Relaxed structures from a DFT study of interstitial B in YAl3N4 (Cm)

They can include metastable forms and reference structures, such as a clean host or a free molecule. Learned potentials proposed many of the starting structures, and made any amorphous part.

A periodic cell (Al27BN36Y9, charge +2, net moment 1 μB), relaxed in DD-RSH-CAM:
73
Lattice="0 -9.8123 0 9.1326 0 5.0285 -8.6343 -4.9061 5.0669" pbc="T T T"
Y 0.08 -9.67 0.088
Y 0.08 -3.409 0.089
N 0.118 -1.634 1.283
N 0.141 -7.832 1.522
N 0.14 -5.253 1.519
B -0.117 -6.542 2.144
Al 1.814 -1.636 2.081
Al 1.993 -8.136 2.163
Al 1.993 -4.945 2.164
Al -1.491 -8.303 2.432
Al -1.49 -4.778 2.432
Al -1.339 -1.635 2.426
N -1.065 -6.54 3.285
N -1.195 -9.816 3.425
N 4.717 -8.207 3.397
N 4.717 -4.874 3.396
N -1.194 -3.264 3.424
N 4.745 -1.635 3.443
N 1.282 -1.635 3.942
N -4.629 -9.808 3.981
N 1.365 -8.174 4.011
N -4.559 -6.541 4.017
N 1.365 -4.909 4.012
N -4.629 -3.276 3.981
Al 6.335 -8.211 4.38
Al 6.334 -4.873 4.38
Al -5.507 -11.449 4.489
Al 0.428 -9.808 4.477
Al -5.504 -8.173 4.486
Al -5.505 -4.912 4.487
Al 0.428 -3.276 4.476
Al 6.378 -1.636 4.466
Al 0.569 -6.542 4.616
Y -2.708 -9.798 5.046
Y -2.564 -6.545 5.018
Y -2.707 -3.288 5.046
Y 3.215 -1.639 5.022
Y 3.301 -8.181 5.077
Y 3.3 -4.905 5.076
N -2.575 -11.45 6.324
N 3.356 -9.825 6.376
N -2.547 -8.145 6.382
N 3.348 -6.543 6.426
N -2.547 -4.944 6.382
N 3.357 -3.262 6.377
N 0.102 -9.813 6.506
N -5.871 -8.192 6.525
N 6 -8.19 6.503
N 0.111 -6.543 6.51
N -5.871 -4.891 6.526
N 6.001 -4.892 6.504
N 0.101 -3.272 6.504
N 6.026 -1.635 6.522
N -5.745 -11.447 6.57
Al -0.886 -11.449 7.038
Al 5.027 -9.85 7.145
Al 5.028 -3.233 7.146
Al -0.843 -8.184 7.163
Al 5.035 -6.541 7.163
Al -0.843 -4.902 7.162
Al -3.972 -11.447 7.518
Al 1.897 -9.796 7.492
Al -4.023 -8.144 7.499
Al 1.879 -6.542 7.546
Al -4.022 -4.937 7.5
Al 1.897 -3.287 7.492
N 2.064 -11.448 8.44
N 1.988 -8.17 8.527
N 1.986 -4.913 8.526
N -1.539 -11.447 8.898
N -1.343 -8.172 9.041
N -1.343 -4.913 9.039
Y 0.404 -11.452 9.753

A periodic cell (Al27BN36Y9, charge +1), relaxed in DD-RSH-CAM:
73
Lattice="0 -9.8123 0 9.1326 0 5.0285 -8.6343 -4.9061 5.0669" pbc="T T T"
N 0.09 -8.197 1.309
N 0.089 -1.609 1.308
N 0.134 -4.903 1.358
N 2.773 -3.24 1.527
Al 1.824 -4.902 2.121
Al 1.66 -8.021 2.237
Al 1.659 -1.783 2.237
N 2.666 -9.81 2.253
Al -1.358 -8.176 2.473
Al -1.366 -4.901 2.45
Al -1.359 -1.627 2.474
N 4.734 -4.903 3.42
N -1.256 -9.807 3.454
N 4.851 -8.123 3.508
N -1.277 -6.528 3.451
N -1.279 -3.275 3.453
N 4.851 -1.682 3.508
N -4.638 -6.567 3.81
N -4.641 -3.237 3.808
N -4.656 -9.807 3.925
N 1.158 -11.494 4.035
N 1.161 -8.122 4.036
Al -5.527 -4.902 3.97
N 1.242 -4.902 3.985
Al -5.539 -11.45 4.358
Al -5.538 -8.166 4.358
Al 6.344 -4.903 4.447
Al 0.322 -9.808 4.509
Al 0.317 -6.51 4.509
Al 0.316 -3.295 4.51
Al 6.387 -8.068 4.564
Al 6.388 -1.737 4.564
Y 3.19 -8.206 4.928
Y 3.188 -1.601 4.925
Y -2.793 -13.097 5.041
Y -2.789 -6.526 5.04
Y 3.208 -4.903 5.002
Y -8.581 -11.423 5.059
Y -2.748 -9.811 5.052
Y -8.58 -8.194 5.058
B -5.757 -4.901 6.063
N 3.347 -9.811 6.313
N 3.352 -6.585 6.286
N 3.352 -3.22 6.284
N -2.583 -11.462 6.373
N -2.584 -8.161 6.374
N -2.458 -4.905 6.361
N 6.008 -4.902 6.446
N 0.067 -9.809 6.508
N 6.051 -8.181 6.496
N 0.084 -6.56 6.498
N 0.086 -3.248 6.498
N 6.052 -1.625 6.497
N -5.861 -11.47 6.592
Al 5.072 -6.576 7.02
Al 5.071 -3.228 7.019
Al -0.882 -11.442 7.13
Al 5.047 -9.809 7.078
Al -0.883 -8.177 7.131
Al -0.75 -4.904 7.071
Al 1.863 -9.809 7.432
Al 1.844 -6.587 7.371
Al 1.845 -3.217 7.37
Al -4.015 -11.451 7.529
Al -4.016 -8.168 7.53
Al -3.31 -4.903 7.939
N 1.899 -4.902 8.264
N 1.979 -11.44 8.424
N 1.981 -8.177 8.424
N -1.361 -11.413 9.018
N -1.36 -8.205 9.018
N -1.506 -4.902 8.966
Y 0.505 -4.903 10.015

A periodic cell (Al27BN36Y9, net moment 1 μB), relaxed in DD-RSH-CAM:
73
Lattice="0 -9.8123 0 9.1326 0 5.0285 -8.6343 -4.9061 5.0669" pbc="T T T"
N 0.174 -8.163 1.307
N 0.175 -4.866 1.307
N 0.35 -1.608 1.385
Al 1.879 -8.151 2.067
Al 1.88 -4.874 2.067
Al 2.016 -1.607 2.111
N -3.174 -11.42 2.325
Al -1.249 -8.157 2.475
Al -1.25 -4.875 2.474
Al -0.977 -1.61 2.638
N 4.703 -1.608 3.155
N 4.736 -8.149 3.376
N -1.143 -6.516 3.432
N 4.737 -4.882 3.376
N -1.026 -9.759 3.489
N -1.024 -3.274 3.488
N 1.382 -8.128 3.949
N 1.383 -4.895 3.948
N -4.645 -6.511 3.995
N 1.442 -1.605 3.997
Al 6.386 -1.604 3.964
N -4.707 -13.108 4.065
N -4.706 -9.727 4.064
Al 6.354 -8.157 4.336
Al 6.356 -4.864 4.335
Al -5.541 -11.418 4.523
Al 0.544 -9.77 4.512
Al -5.568 -8.122 4.539
Al 0.469 -6.511 4.453
Al -5.568 -4.901 4.54
Al 0.546 -3.254 4.512
Y -2.669 -9.823 4.938
Y -2.668 -3.204 4.936
Y 3.29 -8.146 5.033
Y -2.675 -6.514 5.011
Y 3.29 -4.879 5.033
Y 3.436 -1.608 5.005
Y 9.07 -9.838 5.051
Y 9.073 -3.192 5.051
B 6.34 -1.604 6.053
N -2.53 -11.421 6.337
N -2.51 -8.203 6.281
N -2.511 -4.825 6.279
N 3.366 -9.791 6.384
N 3.382 -6.513 6.391
N 3.367 -3.236 6.385
N -5.806 -11.419 6.522
N 0.181 -9.803 6.485
N -5.779 -8.174 6.52
N 0.141 -6.512 6.455
N -5.78 -4.851 6.52
N 0.181 -3.222 6.486
N 6.042 -8.175 6.566
N 6.042 -4.85 6.568
Al -0.792 -8.201 7.018
Al -0.793 -4.824 7.017
Al -0.822 -11.418 7.085
Al 5.072 -6.512 7.161
Al 4.943 -9.661 7.291
Al 4.944 -3.363 7.293
Al -4.016 -11.422 7.449
Al -4.016 -8.201 7.376
Al -4.017 -4.829 7.374
Al 1.894 -9.791 7.513
Al 1.888 -6.515 7.502
Al 1.894 -3.241 7.513
N 2.013 -11.422 8.494
N 1.963 -8.142 8.51
N 1.962 -4.889 8.511
N -1.379 -8.194 8.821
N -1.38 -4.825 8.82
N -1.403 -11.416 8.966
Y 0.51 -11.419 10.081

A periodic cell (Al27BN36Y9, charge -1), relaxed in DD-RSH-CAM:
73
Lattice="0 -9.8123 0 9.1326 0 5.0285 -8.6343 -4.9061 5.0669" pbc="T T T"
Y -0.086 -3.154 0.068
Y -0.09 -0.061 0.069
N 0.176 -8.158 1.302
N 0.177 -4.871 1.3
N 0.511 -1.606 1.399
Al 1.884 -8.151 2.064
Al 1.884 -4.874 2.063
Al 2.129 -1.606 2.153
N -3.341 -11.421 2.338
Al -1.251 -8.163 2.472
Al -1.25 -4.87 2.47
Al -0.975 -1.609 2.503
N 4.684 -1.607 3.101
N 4.745 -8.14 3.377
N -1.152 -6.516 3.435
N 4.745 -4.888 3.379
N -1 -3.248 3.448
N -1 -9.784 3.452
N 1.378 -8.126 3.945
N 1.377 -4.897 3.944
N -4.667 -6.511 4.005
N 1.529 -1.606 4.037
Al 6.348 -1.603 4.01
N -4.727 -13.119 4.082
N -4.73 -9.717 4.081
Al 6.356 -8.163 4.338
Al 6.355 -4.858 4.344
Al -5.542 -11.419 4.518
Al 0.566 -9.798 4.495
Al 0.463 -6.512 4.454
Al 0.567 -3.226 4.492
Al -5.589 -8.125 4.557
Al -5.589 -4.899 4.557
Y -2.661 -9.839 4.886
Y -2.657 -3.187 4.884
Y 3.287 -8.141 5.026
Y -2.692 -6.515 5.016
Y 3.284 -4.89 5.027
Y 3.535 -1.606 5.058
B 6.442 -1.601 6.107
N -2.5 -4.802 6.249
N -2.538 -11.419 6.315
N -2.497 -8.225 6.252
N 3.329 -9.759 6.387
N 3.365 -6.515 6.398
N 3.329 -3.268 6.387
N -5.744 -14.633 6.528
N -5.808 -11.418 6.525
N 0.171 -9.807 6.483
N -5.742 -8.204 6.53
N 0.136 -6.512 6.453
N 0.17 -3.218 6.481
N 6.031 -8.178 6.584
N 6.032 -4.847 6.581
Al -0.799 -8.203 7.02
Al -0.8 -4.821 7.018
Al -0.835 -11.417 7.074
Al 5.057 -6.513 7.17
Al 4.91 -9.699 7.302
Al 4.911 -3.327 7.303
Al -4.012 -11.421 7.44
Al -3.992 -8.219 7.362
Al -3.994 -4.81 7.36
Al 1.871 -9.783 7.516
Al 1.872 -6.516 7.518
Al 1.871 -3.25 7.515
N 2.011 -11.423 8.488
N 1.931 -8.142 8.53
N 1.93 -4.89 8.53
N -1.392 -8.191 8.82
N -1.391 -4.828 8.816
N -1.407 -11.415 8.962
Y 0.509 -11.422 10.071

A periodic cell (Al27BN36Y9, charge -2, net moment 1 μB), relaxed in DD-RSH-CAM:
73
Lattice="0 -9.8123 0 9.1326 0 5.0285 -8.6343 -4.9061 5.0669" pbc="T T T"
Y -0.033 -6.539 0.039
Y -0.182 -9.927 0.135
Y -0.186 -3.152 0.13
N 0.133 -8.194 1.358
N 0.132 -4.883 1.357
N 0.649 -1.634 1.397
Al 1.85 -8.188 2.104
Al 1.85 -4.887 2.102
Al 2.222 -1.633 2.207
Al -1.297 -8.189 2.52
Al -1.3 -4.892 2.518
Al -0.761 -1.639 2.574
N 4.621 -1.637 3.196
N 4.707 -8.145 3.431
N 4.707 -4.939 3.429
N -1.04 -9.817 3.509
N -1.204 -6.541 3.493
N -1.039 -3.269 3.515
N 1.324 -8.147 3.994
N -4.726 -6.536 4.041
N 1.326 -4.928 3.993
N -4.758 -13.123 4.055
N 1.429 -11.444 4.071
N -4.758 -9.761 4.054
Al 6.323 -1.63 4.297
Al 6.303 -8.177 4.42
Al 6.303 -4.898 4.411
Al -5.587 -11.442 4.523
Al 0.408 -6.537 4.511
Al 0.517 -9.813 4.573
Al -5.639 -8.164 4.595
Al -5.638 -4.909 4.595
Al 0.519 -3.265 4.577
Y -2.714 -9.855 4.923
Y -2.715 -3.227 4.925
Y 3.232 -8.151 5.064
Y -2.76 -6.539 5.061
Y 3.234 -4.925 5.062
Y 3.476 -1.632 5.165
N 7.283 -1.645 6.088
N -2.597 -11.447 6.344
N -2.544 -8.247 6.283
N -2.544 -4.833 6.29
N 3.203 -9.739 6.439
N 3.202 -3.338 6.438
B 5.873 -1.628 6.366
N 0.092 -9.826 6.546
N 0.084 -6.537 6.516
N 3.299 -6.538 6.452
N 0.093 -3.249 6.55
N -5.714 -14.623 6.579
N -5.858 -11.445 6.552
N -5.712 -8.265 6.576
N 5.99 -8.14 6.6
N 5.989 -4.932 6.605
Al -0.901 -11.444 7.132
Al -0.872 -8.214 7.091
Al -0.871 -4.861 7.095
Al 4.879 -9.699 7.231
Al 5.004 -6.536 7.203
Al 4.878 -3.372 7.232
Al -4.063 -11.449 7.479
Al -3.986 -8.246 7.453
Al -3.989 -4.838 7.456
Al 1.785 -13.104 7.579
Al 1.785 -9.789 7.579
Al 1.82 -6.54 7.586
N 1.943 -11.446 8.535
N 1.864 -8.166 8.599
N 1.864 -4.914 8.601
N -1.489 -8.231 8.866
N -1.484 -4.843 8.873
N -1.442 -11.442 9.01

A periodic cell (Al27BN36Y9, charge -3), relaxed in DD-RSH-CAM:
73
Lattice="0 -9.8123 0 9.1326 0 5.0285 -8.6343 -4.9061 5.0669" pbc="T T T"
N -0.058 -8.083 1.387
N 0.077 -4.907 1.389
N -0.054 -1.734 1.385
N 2.783 -6.478 1.536
N 2.784 -3.331 1.534
Al 1.674 -8.075 2.115
Al 1.789 -4.904 2.137
Al 1.676 -1.734 2.115
Al -1.455 -8.149 2.522
Al -1.403 -4.908 2.523
Al -1.453 -1.669 2.52
N -1.293 -9.815 3.474
N 4.884 -8.183 3.485
N -1.368 -6.525 3.542
N 4.712 -4.909 3.469
N -1.368 -3.291 3.541
N 4.883 -1.637 3.483
N -4.709 -6.601 3.802
N -4.702 -3.204 3.805
N -4.671 -9.809 3.937
N 1.142 -11.496 4.006
N 1.14 -8.125 4.006
N 1.183 -4.903 4.006
N 7.37 -9.813 4.064
Al -5.555 -11.456 4.429
Al -5.555 -8.166 4.427
Al -5.518 -4.902 4.355
Al 0.322 -9.81 4.468
Al 6.444 -8.191 4.546
Al 6.323 -4.905 4.481
Al 6.443 -1.621 4.545
Al 0.267 -6.536 4.556
Al 0.267 -3.272 4.556
Y 3.183 -8.221 4.864
Y 3.184 -1.596 4.865
Y 3.149 -4.906 5.026
Y -8.617 -11.432 5.067
Y -2.769 -9.816 5.07
Y -8.617 -8.196 5.065
Y -2.914 -6.42 5.185
Y -8.313 -4.906 5.223
Y -2.909 -3.395 5.188
N -4.527 -4.905 6.066
N 3.365 -6.619 6.241
N 3.364 -3.195 6.246
N 3.306 -9.815 6.287
N -2.587 -11.46 6.397
N -2.587 -8.168 6.394
B -6.005 -4.902 6.388
N 0.202 -12.982 6.545
N 0.056 -9.812 6.515
N 5.99 -8.195 6.518
N 0.205 -6.642 6.542
N -2.051 -4.909 6.455
N 5.993 -4.905 6.479
N 5.991 -1.615 6.517
Al -0.868 -11.459 7.136
Al 4.997 -9.812 7.091
Al -0.868 -8.164 7.133
Al 5.032 -6.585 7.06
Al 5.034 -3.226 7.062
Al -0.479 -4.907 7.272
Al 1.851 -9.817 7.435
Al 1.929 -6.614 7.422
Al 1.927 -3.206 7.423
Al -4.021 -11.463 7.555
Al -4.02 -8.169 7.552
Al -3.511 -4.91 7.582
N 1.879 -4.911 8.219
N 1.988 -11.415 8.455
N 1.988 -8.218 8.454
N -1.393 -11.418 9.028
N -1.395 -8.204 9.025

A periodic cell (Al27BN36Y9, charge +2, net moment 1 μB), relaxed in DD-RSH-CAM:
73
Lattice="0 -9.8123 0 9.1326 0 5.0285 -8.6343 -4.9061 5.0669" pbc="T T T"
Y -0.049 -3.119 0.071
Y -1.568 -9.739 0.981
N 0.506 -8.509 1.244
N 0.174 -4.934 1.224
N 0.472 -1.278 1.194
Al 2.279 -8.155 2.027
Al 1.866 -4.916 2.02
Al 2.272 -1.637 2.033
Al -1.222 -4.906 2.411
Al -0.216 -8.148 2.926
Al -0.264 -1.616 2.888
N 4.571 -8.117 3.228
N 4.504 -1.664 3.196
N -0.96 -6.533 3.435
N 4.737 -4.881 3.358
N -0.966 -3.256 3.405
N -0.9 -9.781 3.492
N -4.69 -9.81 3.849
N 6.826 -0.038 3.794
N -4.626 -6.561 3.921
N -4.623 -3.237 3.91
N 1.309 -1.664 3.936
N 1.336 -8.12 3.966
N 1.424 -4.894 3.972
Al 6.186 -8.025 4.34
Al 6.097 -1.768 4.297
Al -5.563 -11.426 4.448
Al -5.561 -8.189 4.436
Al -5.475 -4.897 4.387
Al 6.336 -4.88 4.385
Al 0.521 -3.385 4.626
Al 0.536 -6.401 4.655
Y -2.668 -9.789 4.826
Al 0.632 -9.799 4.772
Y -2.645 -6.544 4.907
Y -2.642 -3.241 4.892
Y 3.298 -8.103 5.096
Y 9.025 -6.741 5.073
Y 3.323 -4.904 5.058
Y 3.258 -1.713 5.088
B -7.506 -14.709 5.676
N -2.549 -11.399 6.218
N -2.554 -8.193 6.248
N 5.548 -8.234 6.215
N -5.964 -4.901 6.247
N -2.46 -4.889 6.208
N 5.563 -1.572 6.165
N 2.967 -9.818 6.279
N -5.782 -8.232 6.437
N -5.745 -11.383 6.454
N 3.18 -6.462 6.475
N 6.003 -4.9 6.488
N 3.185 -3.344 6.474
N 0.05 -9.795 6.587
N 0.11 -6.507 6.587
N 0.104 -3.279 6.577
Al 4.693 -9.815 7.006
Al -0.913 -11.421 7.105
Al -0.909 -8.162 7.126
Al 4.96 -6.553 7.087
Al -0.842 -4.899 7.139
Al 4.966 -3.244 7.073
Al -4.039 -8.244 7.35
Al -3.998 -11.36 7.367
Al 1.724 -9.812 7.609
Al 1.787 -13.111 7.676
Al 1.787 -6.496 7.68
Al -3.491 -4.888 7.686
N 1.901 -11.444 8.578
N 1.904 -8.174 8.57
N -1.483 -11.398 8.919
N -1.456 -8.145 8.973
N 1.801 -4.892 8.955

A periodic cell (Al27BN36Y9, charge -1), relaxed in DD-RSH-CAM:
73
Lattice="0 -9.8123 0 9.1326 0 5.0285 -8.6343 -4.9061 5.0669" pbc="T T T"
N 0.182 -8.16 1.306
N 0.183 -4.869 1.308
N 0.311 -1.609 1.401
Al 1.886 -8.157 2.072
Al 1.886 -4.871 2.073
Al 1.99 -1.607 2.13
N -3.123 -11.423 2.447
Al -1.241 -8.15 2.48
Al -1.242 -4.873 2.481
Al -1.069 -1.606 2.621
N 4.735 -1.604 3.135
N 4.739 -8.147 3.369
N -1.12 -6.511 3.44
N 4.741 -4.874 3.369
N -1.004 -9.748 3.494
N -1.002 -3.276 3.494
N 1.408 -8.131 3.955
N -4.658 -6.514 4.005
N 1.409 -4.898 3.957
N 1.49 -1.608 4.015
Al 6.388 -1.607 4.03
N -4.739 -13.112 4.063
N -4.739 -9.726 4.061
Al 6.362 -8.177 4.322
Al 6.364 -4.847 4.321
Al -5.557 -11.419 4.521
Al 0.567 -9.786 4.506
Al -5.583 -8.125 4.535
Al 0.488 -6.515 4.454
Al -5.583 -4.904 4.536
Al 0.569 -3.244 4.506
Y -2.689 -9.833 4.888
Y -2.689 -3.194 4.887
Y 3.309 -8.159 5.048
Y -2.677 -6.514 4.995
Y 3.309 -4.869 5.049
Y 3.519 -1.609 5.033
Y 9.038 -9.838 5.061
Y 9.041 -3.194 5.061
B 6.209 -1.6 6.061
N -2.516 -8.217 6.241
N -2.516 -4.811 6.24
N -2.531 -11.421 6.31
N 3.36 -9.79 6.41
N 0.142 -6.514 6.436
N 3.379 -6.514 6.391
N 3.36 -3.237 6.411
N -5.803 -11.42 6.532
N 0.184 -9.807 6.476
N -5.789 -8.167 6.523
N -5.787 -4.861 6.523
N 0.184 -3.22 6.477
N 6.051 -8.149 6.599
N 6.051 -4.875 6.601
Al -0.8 -8.205 6.992
Al -0.799 -4.822 6.992
Al -0.826 -11.42 7.069
Al 5.071 -6.513 7.174
Al 4.989 -9.707 7.267
Al 4.989 -3.319 7.27
Al -4.004 -11.418 7.442
Al -4.005 -8.189 7.362
Al -4.005 -4.833 7.362
Al 1.891 -9.785 7.521
Al 1.88 -6.512 7.499
Al 1.891 -3.24 7.522
N 1.987 -11.417 8.507
N 1.938 -8.129 8.519
N 1.938 -4.896 8.52
N -1.36 -8.201 8.783
N -1.361 -4.823 8.782
N -1.409 -11.418 8.953
Y 0.488 -11.42 10.084

A periodic cell (Al27BN36Y9, charge +1), relaxed in HSE06:
73
Lattice="0 -9.8123 0 9.1326 0 5.0285 -8.6343 -4.9061 5.0669" pbc="T T T"
N 0.127 -8.191 1.318
N 0.127 -4.89 1.32
N 0.242 -1.635 1.305
Al 1.953 -1.633 2.023
Al 1.831 -8.171 2.072
Al 1.831 -4.906 2.073
N -3.218 -11.446 2.285
Al -1.312 -8.182 2.47
Al -1.313 -4.898 2.47
Al -0.634 -1.633 2.874
N 4.607 -1.631 3.209
N 4.686 -8.17 3.374
N -1.199 -6.54 3.426
N 4.688 -4.905 3.374
N -1.08 -9.755 3.521
N -1.08 -3.324 3.52
N 1.204 -1.632 3.913
Al 6.315 -1.632 3.949
N -4.761 -13.128 4.044
N -4.757 -9.759 4.046
N 1.348 -8.141 3.96
N -4.672 -6.537 3.993
N 1.349 -4.935 3.961
Al 6.3 -8.179 4.358
Al 6.301 -4.895 4.358
Al -5.598 -11.444 4.522
Al -5.601 -8.144 4.519
Al 0.416 -6.538 4.456
Al -5.602 -4.932 4.52
Al 0.465 -9.708 4.573
Al 0.465 -3.369 4.573
Y -2.733 -9.833 4.948
Y -2.736 -3.245 4.944
Y 3.26 -8.163 5.035
Y -2.711 -6.539 5.021
Y 9.097 -6.539 5.024
Y 3.26 -4.914 5.035
Y 9.058 -3.257 5.011
Y 3.217 -1.629 4.955
Y 9.052 -0.013 5.011
B 6.095 -1.631 6.04
N -2.574 -11.447 6.329
N -2.568 -8.219 6.307
N -2.57 -4.857 6.305
N 3.311 -9.837 6.352
N 3.348 -6.538 6.398
N 3.309 -3.237 6.351
N -5.852 -11.444 6.52
N 0.131 -9.819 6.507
N -5.843 -8.194 6.505
N 5.99 -8.2 6.544
N 0.086 -6.537 6.457
N -5.842 -4.884 6.506
N 5.99 -4.876 6.545
N 0.131 -3.256 6.509
Al -0.846 -8.213 7.037
Al -0.848 -4.861 7.037
Al -0.875 -11.443 7.099
Al 5.041 -6.538 7.157
Al 4.885 -9.658 7.276
Al 4.884 -3.417 7.274
Al -4.06 -11.444 7.449
Al -4.082 -8.224 7.386
Al -4.083 -4.851 7.386
Al 1.854 -9.812 7.512
Al 1.841 -6.536 7.488
Al 1.853 -3.261 7.514
N 1.955 -11.442 8.492
N 1.935 -8.163 8.486
N 1.932 -4.91 8.489
N -1.43 -8.203 8.858
N -1.435 -4.87 8.857
N -1.45 -11.442 8.976

A periodic cell (Al27BN36Y9, charge +1), relaxed in DD-RSH-CAM:
73
Lattice="0 -9.8123 0 9.1326 0 5.0285 -8.6343 -4.9061 5.0669" pbc="T T T"
N 0.124 -8.191 1.322
N 0.124 -4.89 1.324
N 0.254 -1.634 1.306
Al 1.963 -1.631 2.016
Al 1.828 -8.169 2.073
Al 1.828 -4.905 2.073
N -3.265 -11.444 2.265
Al -1.308 -8.185 2.479
Al -1.309 -4.898 2.479
Al -0.595 -1.634 2.884
N 4.609 -1.634 3.211
N 4.692 -8.171 3.367
N -1.189 -6.542 3.432
N 4.694 -4.91 3.367
N -1.069 -9.764 3.523
N -1.068 -3.318 3.522
N 1.202 -1.63 3.911
Al 6.317 -1.63 3.94
N -4.764 -13.125 4.046
N -4.761 -9.758 4.047
N 1.351 -8.139 3.962
N -4.682 -6.535 4
N 1.351 -4.934 3.962
Al 6.305 -8.177 4.331
Al 6.306 -4.893 4.33
Al -5.6 -11.442 4.522
Al -5.601 -8.145 4.524
Al 0.42 -6.537 4.459
Al -5.603 -4.927 4.524
Al 0.467 -9.7 4.578
Al 0.468 -3.374 4.579
Y -2.732 -9.833 4.942
Y -2.733 -3.244 4.938
Y 9.052 -9.825 5.017
Y 3.264 -8.16 5.033
Y -2.715 -6.539 5.012
Y 9.094 -6.538 5.032
Y 3.265 -4.918 5.032
Y 9.057 -3.257 5.016
Y 3.211 -1.629 4.957
B 6.089 -1.631 6.036
N -2.574 -11.446 6.323
N -2.568 -8.217 6.303
N -2.57 -4.859 6.301
N 3.3 -3.242 6.349
N 3.3 -9.833 6.351
N 3.345 -6.538 6.399
N -5.855 -11.443 6.521
N 0.131 -9.817 6.508
N -5.839 -8.193 6.512
N 0.087 -6.537 6.46
N -5.838 -4.881 6.512
N 0.131 -3.258 6.511
N 5.983 -8.198 6.566
N 5.983 -4.876 6.567
Al -0.848 -8.212 7.034
Al -0.85 -4.862 7.033
Al -0.875 -11.443 7.091
Al 5.033 -6.537 7.166
Al 4.87 -9.655 7.278
Al 4.869 -3.419 7.277
Al -4.059 -11.447 7.44
Al -4.079 -8.225 7.384
Al -4.079 -4.856 7.384
Al 1.853 -9.814 7.515
Al 1.846 -6.54 7.493
Al 1.853 -3.265 7.515
N 1.955 -11.445 8.496
N 1.938 -8.167 8.493
N 1.935 -4.912 8.494
N -1.433 -4.871 8.849
N -1.429 -8.2 8.851
N -1.447 -11.441 8.965

A periodic cell (Al27BN36Y9, atomic moments summing to 0.5 μB), relaxed in r2SCAN:
73
Lattice="0 -9.8123 0 9.1326 0 5.0285 -8.6343 -4.9061 5.0669" pbc="T T T"
N 0.158 -8.159 1.349
N 0.159 -1.596 1.349
N 0.172 -4.877 1.36
Al 1.869 -4.877 2.116
Al 1.743 -8.032 2.247
Al 1.743 -1.723 2.248
N 2.758 -9.786 2.313
Al -1.321 -8.155 2.471
Al -1.333 -4.879 2.459
Al -1.321 -1.604 2.471
N -1.194 -9.786 3.449
N 4.775 -4.88 3.413
N 4.898 -8.121 3.467
N -1.251 -6.507 3.465
N -1.253 -3.252 3.465
N 4.899 -1.641 3.467
N -4.596 -6.563 3.781
N -4.597 -3.186 3.778
N -4.618 -9.78 3.927
Al -5.458 -4.875 4
N 1.273 -4.876 3.977
N 1.212 -11.471 4.052
N 1.213 -8.093 4.051
Al -5.491 -11.426 4.377
Al -5.49 -8.137 4.377
Al 6.39 -4.877 4.441
Al 0.382 -9.783 4.516
Al 6.469 -8.138 4.5
Al 0.353 -6.486 4.527
Al 0.353 -3.267 4.527
Al 6.47 -1.616 4.5
Y 3.254 -8.191 4.921
Y 3.255 -1.564 4.919
Y -2.699 -9.785 5.036
Y -8.399 -4.878 5.027
Y 3.244 -4.878 5
Y -2.779 -13.109 5.078
Y -8.558 -11.415 5.059
Y -8.557 -8.152 5.059
Y -2.776 -6.462 5.077
B -5.495 -4.875 6.07
N 3.393 -9.785 6.335
N 3.416 -6.573 6.27
N 3.415 -3.183 6.269
N -2.534 -11.434 6.366
N -2.534 -8.138 6.367
N -2.356 -4.879 6.447
N 6.063 -4.877 6.439
N 0.117 -9.783 6.51
N 6.105 -8.169 6.47
N 0.143 -6.54 6.505
N 0.143 -3.215 6.505
N 6.104 -1.585 6.471
N -5.797 -11.448 6.58
N -5.797 -8.119 6.583
Al 5.133 -6.564 7.005
Al 5.133 -3.189 7.004
Al -0.83 -11.423 7.123
Al 5.103 -9.782 7.077
Al -0.829 -8.145 7.123
Al -0.687 -4.878 7.171
Al 1.9 -9.786 7.441
Al 1.905 -6.57 7.361
Al 1.904 -3.188 7.36
Al -3.97 -11.427 7.525
Al -3.971 -8.146 7.524
Al -3.704 -4.881 7.684
N 1.993 -4.879 8.197
N 2.024 -11.419 8.431
N 2.025 -8.152 8.431
N -1.336 -11.398 9.001
N -1.335 -8.166 9.001
N -1.267 -4.876 9.054
